Relaxed structures from a DFT study of cyclo[C(CH2CH3)CH2CH2CHCHCH] adsorbed on Ru(0001)

They can include metastable forms and reference structures, such as a clean host or a free molecule. Learned potentials proposed many of the starting structures, and made any amorphous part.

A slab (C8H12Ru64), relaxed in rev-vdW-DF2 with the first 32 atoms held:
84
Lattice="10.8425 0 0 -5.4212 9.3898 0 0 0 25" pbc="T T F"
Ru 0 1.565 6
Ru 2.711 1.565 6
Ru 5.421 1.565 6
Ru 8.132 1.565 6
Ru -1.355 3.912 6
Ru 1.355 3.912 6
Ru 4.066 3.912 6
Ru 6.777 3.912 6
Ru -2.711 6.26 6
Ru 0 6.26 6
Ru 2.711 6.26 6
Ru 5.421 6.26 6
Ru -4.066 8.607 6
Ru -1.355 8.607 6
Ru 1.355 8.607 6
Ru 4.066 8.607 6
Ru 1.355 0.783 8.138
Ru 4.066 0.783 8.138
Ru 6.777 0.783 8.138
Ru 9.487 0.783 8.138
Ru 0 3.13 8.138
Ru 2.711 3.13 8.138
Ru 5.421 3.13 8.138
Ru 8.132 3.13 8.138
Ru -1.355 5.477 8.138
Ru 1.355 5.477 8.138
Ru 4.066 5.477 8.138
Ru 6.777 5.477 8.138
Ru -2.711 7.825 8.138
Ru 0 7.825 8.138
Ru 2.711 7.825 8.138
Ru 5.421 7.825 8.138
Ru -4.054 8.603 10.25
Ru 0.006 1.556 10.263
Ru 2.708 1.564 10.265
Ru 5.429 1.558 10.279
Ru 8.134 1.565 10.281
Ru -1.345 3.908 10.281
Ru 1.363 3.906 10.264
Ru 4.072 3.909 10.28
Ru 6.781 3.895 10.282
Ru -2.702 6.257 10.261
Ru 0.006 6.263 10.265
Ru 2.72 6.258 10.264
Ru 5.427 6.262 10.266
Ru -1.348 8.599 10.256
Ru 1.361 8.602 10.276
Ru 4.065 8.601 10.252
Ru 4.075 0.788 12.336
Ru 6.788 0.775 12.336
Ru 9.454 0.791 12.329
Ru 5.422 3.123 12.336
Ru 8.135 3.123 12.336
Ru -0.013 3.152 12.335
Ru 2.735 3.166 12.32
Ru 6.787 5.435 12.318
Ru -1.336 5.474 12.325
Ru 1.361 5.491 12.331
Ru 4.059 5.468 12.329
Ru 0.016 7.812 12.331
Ru 2.691 7.815 12.331
Ru 1.359 0.817 12.391
Ru -2.721 7.763 12.37
Ru 5.448 7.816 12.354
H 3.691 0.727 14.334
C 0.422 0.027 14.448
C -3.387 7.532 14.446
C 6.034 7.981 14.43
H 0.241 2.752 14.53
C 1.499 0.974 14.58
H 10.245 0.397 14.663
H -3.315 6.463 14.717
H 1.953 3.062 14.911
H 5.28 7.385 14.963
C 2.854 0.472 15.065
C 1.123 2.353 15.099
H -1.472 8.016 15.374
C -2.515 8.371 15.381
H 3.167 1.06 15.947
H -2.9 8.228 16.414
C 0.745 2.374 16.585
H -0.136 1.743 16.774
H 0.509 3.397 16.911
H 1.57 2.002 17.212

A slab (C8H12Ru64), relaxed in rev-vdW-DF2 with the first 32 atoms held:
84
Lattice="10.8425 0 0 -5.4212 9.3898 0 0 0 25" pbc="T T F"
Ru 0 1.565 6
Ru 2.711 1.565 6
Ru 5.421 1.565 6
Ru 8.132 1.565 6
Ru -1.355 3.912 6
Ru 1.355 3.912 6
Ru 4.066 3.912 6
Ru 6.777 3.912 6
Ru -2.711 6.26 6
Ru 0 6.26 6
Ru 2.711 6.26 6
Ru 5.421 6.26 6
Ru -4.066 8.607 6
Ru -1.355 8.607 6
Ru 1.355 8.607 6
Ru 4.066 8.607 6
Ru 1.355 0.783 8.138
Ru 4.066 0.783 8.138
Ru 6.777 0.783 8.138
Ru 9.487 0.783 8.138
Ru 0 3.13 8.138
Ru 2.711 3.13 8.138
Ru 5.421 3.13 8.138
Ru 8.132 3.13 8.138
Ru -1.355 5.477 8.138
Ru 1.355 5.477 8.138
Ru 4.066 5.477 8.138
Ru 6.777 5.477 8.138
Ru -2.711 7.825 8.138
Ru 0 7.825 8.138
Ru 2.711 7.825 8.138
Ru 5.421 7.825 8.138
Ru 0.002 1.563 10.277
Ru 2.717 1.554 10.272
Ru 5.43 1.565 10.276
Ru 8.139 1.56 10.258
Ru -1.349 3.913 10.258
Ru 1.37 3.909 10.258
Ru 4.064 3.915 10.257
Ru 6.78 3.916 10.259
Ru -2.7 6.255 10.28
Ru 0.019 6.251 10.271
Ru 2.716 6.251 10.267
Ru 5.428 6.258 10.265
Ru -4.06 8.611 10.28
Ru -1.343 8.606 10.278
Ru 1.358 8.607 10.272
Ru 4.081 8.61 10.262
Ru 1.357 0.778 12.329
Ru 4.079 0.78 12.332
Ru 6.77 0.813 12.326
Ru 9.495 0.801 12.324
Ru -0.034 3.106 12.322
Ru 2.709 3.101 12.346
Ru 5.445 3.119 12.315
Ru 8.118 3.123 12.323
Ru -1.376 5.491 12.322
Ru 6.814 5.466 12.322
Ru -2.702 7.826 12.33
Ru -0.025 7.836 12.326
Ru 5.457 7.841 12.324
Ru 2.699 7.855 12.338
Ru 1.334 5.452 12.42
Ru 4.099 5.526 12.428
H 2.492 8.204 14.147
C 2.504 4.518 14.33
H 2.411 3.409 14.469
H -0.016 3.599 14.509
C 3.838 5.065 14.513
C 4.007 6.485 14.504
C 1.317 5.305 14.6
H 4.985 6.859 14.83
H 4.633 4.402 14.865
C 2.832 7.364 14.876
H -0.81 5.122 14.96
C 0.114 4.532 15.118
C 1.587 6.606 15.341
H 0.701 7.263 15.285
H 3.171 8.053 15.671
H 1.734 6.362 16.414
C 0.208 4.092 16.586
H -0.646 3.45 16.843
H 1.131 3.52 16.768
H 0.197 4.953 17.27

A slab (C8H12Ru64), relaxed in rev-vdW-DF2 with the first 32 atoms held:
84
Lattice="10.8425 0 0 -5.4212 9.3898 0 0 0 25" pbc="T T F"
Ru 0 1.565 6
Ru 2.711 1.565 6
Ru 5.421 1.565 6
Ru 8.132 1.565 6
Ru -1.355 3.912 6
Ru 1.355 3.912 6
Ru 4.066 3.912 6
Ru 6.777 3.912 6
Ru -2.711 6.26 6
Ru 0 6.26 6
Ru 2.711 6.26 6
Ru 5.421 6.26 6
Ru -4.066 8.607 6
Ru -1.355 8.607 6
Ru 1.355 8.607 6
Ru 4.066 8.607 6
Ru 1.355 0.783 8.138
Ru 4.066 0.783 8.138
Ru 6.777 0.783 8.138
Ru 9.487 0.783 8.138
Ru 0 3.13 8.138
Ru 2.711 3.13 8.138
Ru 5.421 3.13 8.138
Ru 8.132 3.13 8.138
Ru -1.355 5.477 8.138
Ru 1.355 5.477 8.138
Ru 4.066 5.477 8.138
Ru 6.777 5.477 8.138
Ru -2.711 7.825 8.138
Ru 0 7.825 8.138
Ru 2.711 7.825 8.138
Ru 5.421 7.825 8.138
Ru 0 1.551 10.264
Ru 2.724 1.565 10.269
Ru 5.423 1.556 10.278
Ru 8.142 1.556 10.271
Ru -1.35 3.899 10.262
Ru 1.353 3.906 10.275
Ru 4.069 3.911 10.275
Ru 6.781 3.913 10.276
Ru -2.709 6.254 10.254
Ru 0.008 6.254 10.261
Ru 2.714 6.252 10.271
Ru 5.426 6.264 10.273
Ru -4.061 8.61 10.252
Ru -1.347 8.599 10.267
Ru 1.353 8.608 10.265
Ru 4.077 8.614 10.277
Ru 1.387 0.78 12.346
Ru 4.06 0.772 12.325
Ru 6.747 0.797 12.324
Ru 2.711 3.134 12.331
Ru 5.409 3.137 12.322
Ru 0.011 3.151 12.322
Ru 8.132 3.162 12.329
Ru 1.336 5.449 12.328
Ru 4.067 5.442 12.324
Ru -1.349 5.481 12.325
Ru 6.783 5.461 12.319
Ru -2.665 7.797 12.308
Ru -0.024 7.814 12.322
Ru 2.693 7.795 12.332
Ru 5.455 7.806 12.395
Ru 9.422 0.768 12.492
H 2.491 7.6 14.184
C -5.111 9.27 14.332
H 1.341 0.309 14.438
H 8.31 3.158 14.527
C 10.055 0.797 14.58
H 6.681 1.083 14.649
C 5.574 7.854 14.559
C 8.718 0.313 14.668
H 6.49 7.318 14.838
H -0.536 1.815 14.89
C 3.091 8.22 14.952
C 7.618 1.189 15.253
H 4.172 6.368 15.269
C 4.351 7.454 15.351
C 7.929 2.662 15.453
H 7.029 3.216 15.752
H 2.343 8.136 15.762
H 7.338 0.756 16.234
H 8.709 2.816 16.215
H 4.551 7.664 16.423

A slab (C8H12Ru64), relaxed in rev-vdW-DF2 with the first 32 atoms held:
84
Lattice="10.8425 0 0 -5.4212 9.3898 0 0 0 25" pbc="T T F"
Ru 0 1.565 6
Ru 2.711 1.565 6
Ru 5.421 1.565 6
Ru 8.132 1.565 6
Ru -1.355 3.912 6
Ru 1.355 3.912 6
Ru 4.066 3.912 6
Ru 6.777 3.912 6
Ru -2.711 6.26 6
Ru 0 6.26 6
Ru 2.711 6.26 6
Ru 5.421 6.26 6
Ru -4.066 8.607 6
Ru -1.355 8.607 6
Ru 1.355 8.607 6
Ru 4.066 8.607 6
Ru 1.355 0.783 8.138
Ru 4.066 0.783 8.138
Ru 6.777 0.783 8.138
Ru 9.487 0.783 8.138
Ru 0 3.13 8.138
Ru 2.711 3.13 8.138
Ru 5.421 3.13 8.138
Ru 8.132 3.13 8.138
Ru -1.355 5.477 8.138
Ru 1.355 5.477 8.138
Ru 4.066 5.477 8.138
Ru 6.777 5.477 8.138
Ru -2.711 7.825 8.138
Ru 0 7.825 8.138
Ru 2.711 7.825 8.138
Ru 5.421 7.825 8.138
Ru -4.059 8.596 10.245
Ru 0 1.572 10.273
Ru 2.734 1.555 10.275
Ru 5.42 1.561 10.269
Ru 8.148 1.562 10.27
Ru -1.343 3.913 10.276
Ru 1.368 3.906 10.275
Ru 4.069 3.905 10.264
Ru 6.782 3.913 10.278
Ru -2.706 6.266 10.271
Ru 0.009 6.26 10.275
Ru 2.719 6.255 10.263
Ru 5.43 6.258 10.262
Ru -1.35 8.595 10.253
Ru 1.362 8.602 10.268
Ru 4.078 8.603 10.27
Ru 1.339 0.783 12.325
Ru 6.833 0.812 12.308
Ru 9.479 0.779 12.325
Ru 0.005 3.147 12.329
Ru 5.439 3.146 12.326
Ru 8.14 3.13 12.33
Ru 2.716 3.151 12.329
Ru -1.351 5.444 12.322
Ru 1.363 5.474 12.332
Ru 4.058 5.47 12.326
Ru 6.769 5.451 12.327
Ru 0.05 7.829 12.342
Ru 2.721 7.826 12.322
Ru 5.399 7.813 12.312
Ru 4.115 0.794 12.429
Ru -2.75 7.79 12.471
H 1.088 0.788 14.199
C -0.917 8.876 14.33
C -1.935 7.843 14.508
H 0.139 8.558 14.477
C 4.182 0.868 14.599
C -3.317 8.177 14.635
H 6.843 6.137 14.834
H -1.595 6.856 14.842
H 5.022 1.506 14.894
C 1.742 0.23 14.966
H 5.563 7.344 15.014
H 2.621 2.18 15.314
C 6.62 7.132 15.269
C 2.913 1.119 15.381
H 0.987 0.219 15.774
H 3.133 0.918 16.451
C -4.063 7.054 16.794
H -3.031 6.782 17.065
H 6.106 6.293 17.213
H -4.299 8.013 17.28

A slab (C8H12Ru64), relaxed in rev-vdW-DF2 with the first 32 atoms held:
84
Lattice="10.8425 0 0 -5.4212 9.3898 0 0 0 25" pbc="T T F"
Ru 0 1.565 6
Ru 2.711 1.565 6
Ru 5.421 1.565 6
Ru 8.132 1.565 6
Ru -1.355 3.912 6
Ru 1.355 3.912 6
Ru 4.066 3.912 6
Ru 6.777 3.912 6
Ru -2.711 6.26 6
Ru 0 6.26 6
Ru 2.711 6.26 6
Ru 5.421 6.26 6
Ru -4.066 8.607 6
Ru -1.355 8.607 6
Ru 1.355 8.607 6
Ru 4.066 8.607 6
Ru 1.355 0.783 8.138
Ru 4.066 0.783 8.138
Ru 6.777 0.783 8.138
Ru 9.487 0.783 8.138
Ru 0 3.13 8.138
Ru 2.711 3.13 8.138
Ru 5.421 3.13 8.138
Ru 8.132 3.13 8.138
Ru -1.355 5.477 8.138
Ru 1.355 5.477 8.138
Ru 4.066 5.477 8.138
Ru 6.777 5.477 8.138
Ru -2.711 7.825 8.138
Ru 0 7.825 8.138
Ru 2.711 7.825 8.138
Ru 5.421 7.825 8.138
Ru 4.066 8.613 10.248
Ru 0.009 1.559 10.259
Ru 2.717 1.557 10.278
Ru 5.43 1.565 10.279
Ru 8.14 1.563 10.274
Ru -1.352 3.907 10.267
Ru 1.363 3.914 10.263
Ru 4.069 3.917 10.278
Ru 6.782 3.909 10.252
Ru 5.428 6.247 10.251
Ru -2.705 6.252 10.262
Ru 0.011 6.255 10.278
Ru 2.723 6.258 10.264
Ru -4.063 8.607 10.265
Ru -1.339 8.614 10.285
Ru 1.357 8.605 10.282
Ru 1.355 0.79 12.322
Ru 4.079 0.786 12.334
Ru 6.788 0.78 12.336
Ru 9.487 0.813 12.329
Ru -0.013 3.124 12.325
Ru 2.695 3.106 12.334
Ru 5.436 3.12 12.337
Ru 8.147 3.128 12.327
Ru -1.332 5.46 12.326
Ru 1.331 5.484 12.332
Ru -2.67 7.828 12.324
Ru 0.01 7.826 12.335
Ru 2.686 7.843 12.329
Ru 5.434 7.819 12.332
Ru 4.045 5.455 12.421
Ru 6.829 5.53 12.368
H 2.604 2.893 14.447
H 5.429 3.582 14.444
C 6.741 6.384 14.395
C 4.281 6.718 14.449
C 5.592 7.331 14.409
C 4.061 5.306 14.636
H -3.156 6.913 14.633
H 1.898 5.456 14.692
H 3.426 7.382 14.672
H 5.696 8.29 14.936
C 5.233 4.457 15.134
H 7.393 4.521 15.333
C 2.713 4.95 15.26
C 2.406 3.467 15.389
C 6.54 5.217 15.364
H 1.349 3.294 15.634
H 3.029 2.97 16.148
H 4.941 3.958 16.075
H 2.673 5.401 16.274
H 6.509 5.645 16.389
